Relaxed crystal structures

MgAg2In (Fm-3m), relaxed in r2SCAN:
{"group": "Fm-3m", "cell": {"a": 6.69}, "sites": [["Mg", "4a", 0, 0, 0], ["Ag", "8c", 0.25, 0.25, 0.25], ["In", "4b", 0.5, 0.5, 0.5]]}

LiAg2In (Fm-3m), relaxed in r2SCAN:
{"group": "Fm-3m", "cell": {"a": 6.571}, "sites": [["Li", "4a", 0, 0, 0], ["Ag", "8c", 0.25, 0.25, 0.25], ["In", "4b", 0.5, 0.5, 0.5]]}

LiPd2In (Fm-3m), relaxed in r2SCAN:
{"group": "Fm-3m", "cell": {"a": 6.286}, "sites": [["Li", "4a", 0, 0, 0], ["Pd", "8c", 0.25, 0.25, 0.25], ["In", "4b", 0.5, 0.5, 0.5]]}

LiPd2In (I4/mmm), relaxed in r2SCAN:
{"group": "I4/mmm", "cell": {"a": 4.18, "c": 7.095}, "sites": [["Li", "2a", 0, 0, 0], ["Pd", "4d", 0, 0.5, 0.25], ["In", "2b", 0, 0, 0.5]]}

LiPt2In (I4/mmm), relaxed in r2SCAN:
{"group": "I4/mmm", "cell": {"a": 4.087, "c": 7.409}, "sites": [["Li", "2a", 0, 0, 0], ["Pt", "4d", 0, 0.5, 0.25], ["In", "2b", 0, 0, 0.5]]}

MgPd2In (Fm-3m), relaxed in r2SCAN:
{"group": "Fm-3m", "cell": {"a": 6.425}, "sites": [["Mg", "4a", 0, 0, 0], ["Pd", "8c", 0.25, 0.25, 0.25], ["In", "4b", 0.5, 0.5, 0.5]]}

Li2PdIn (F-43m), relaxed in LDA:
{"group": "F-43m", "cell": {"a": 6.222}, "sites": [["In", "4a", 0, 0, 0], ["Pd", "4c", 0.25, 0.25, 0.25], ["Li", "4b", 0.5, 0.5, 0.5], ["Li", "4d", 0.75, 0.75, 0.75]]}

Pt2AgIn (I4/mmm), relaxed in r2SCAN:
{"group": "I4/mmm", "cell": {"a": 4.172, "c": 7.667}, "sites": [["Ag", "2a", 0, 0, 0], ["Pt", "4d", 0, 0.5, 0.25], ["In", "2b", 0, 0, 0.5]]}

NaPd2In (I4/mmm), relaxed in LDA:
{"group": "I4/mmm", "cell": {"a": 4.232, "c": 7.182}, "sites": [["Na", "2a", 0, 0, 0], ["Pd", "4d", 0, 0.5, 0.25], ["In", "2b", 0, 0, 0.5]]}

Mg2PdIn (F-43m), relaxed in LDA:
{"group": "F-43m", "cell": {"a": 6.519}, "sites": [["In", "4a", 0, 0, 0], ["Pd", "4c", 0.25, 0.25, 0.25], ["Mg", "4b", 0.5, 0.5, 0.5], ["Mg", "4d", 0.75, 0.75, 0.75]]}
